Relaxed surfaces of GaZnOF3 (Pmn21)

Miller indices refer to the conventional cell with roughly a = 3.1 Å, b = 9.3 Å, c = 4.7 Å. A slab's termination, or an adsorbate's site, needn't be the most stable one. Unless it was free, the lattice is the bulk crystal's, which may come from another functional.

A (010) slab (12 F, 4 Ga, 4 O and 4 Zn atoms), relaxed in r2SCAN+rVV10:
24
Lattice="3.0625 0 0 0 4.6412 0 0 0 31.65" pbc="T T F"
F 1.531 0.594 6.891
Zn 0 0.035 7.896
F 1.531 3.497 8.688
F 0 1.435 9.311
Ga 1.531 2.466 10.37
O 0 3.349 10.97
O 1.531 1.026 11.546
Ga 0 0.147 12.149
F 1.531 3.788 13.228
F 0 1.279 13.791
Zn 1.531 2.33 14.629
F 0 3.262 15.539
F 1.531 0.941 16.111
Zn 0 0.009 17.021
F 1.531 3.6 17.859
F 0 1.468 18.422
Ga 1.531 2.468 19.501
O 0 3.347 20.104
O 1.531 1.028 20.68
Ga 0 0.145 21.28
F 1.531 3.756 22.339
F 0 1.177 22.962
Zn 1.531 2.356 23.754
F 0 2.915 24.759

A (010) slab (18 F, 6 Ga, 6 O and 6 Zn atoms), relaxed in r2SCAN+rVV10 with the first 14 atoms held:
36
Lattice="3.0625 0 0 0 4.6412 0 0 0 40.7763" pbc="T T F"
F 0 3.213 15.554
F 1.531 0.893 16.096
Zn 0 4.616 17.02
F 1.531 3.582 17.877
F 0 1.446 18.403
Ga 1.531 2.425 19.501
O 0 3.282 20.13
O 1.531 0.962 20.646
Ga 0 0.104 21.276
F 1.531 3.766 22.373
F 0 1.261 22.899
Zn 1.531 2.296 23.757
F 0 3.213 24.68
F 1.531 0.893 25.223
F 1.531 0.566 6.888
Zn 0 0.007 7.894
F 1.531 3.47 8.687
F 0 1.409 9.305
Ga 1.531 2.436 10.367
O 0 3.315 10.974
O 1.531 0.991 11.537
Ga 0 0.118 12.148
F 1.531 3.761 13.234
F 0 1.255 13.784
Zn 1.531 2.298 14.629
Zn 0 4.618 26.147
F 1.531 3.575 26.993
F 0 1.44 27.543
Ga 1.531 2.438 28.629
O 0 3.311 29.239
O 1.531 0.994 29.803
Ga 0 0.115 30.409
F 1.531 3.73 31.471
F 0 1.15 32.089
Zn 1.531 2.327 32.882
F 0 2.886 33.888
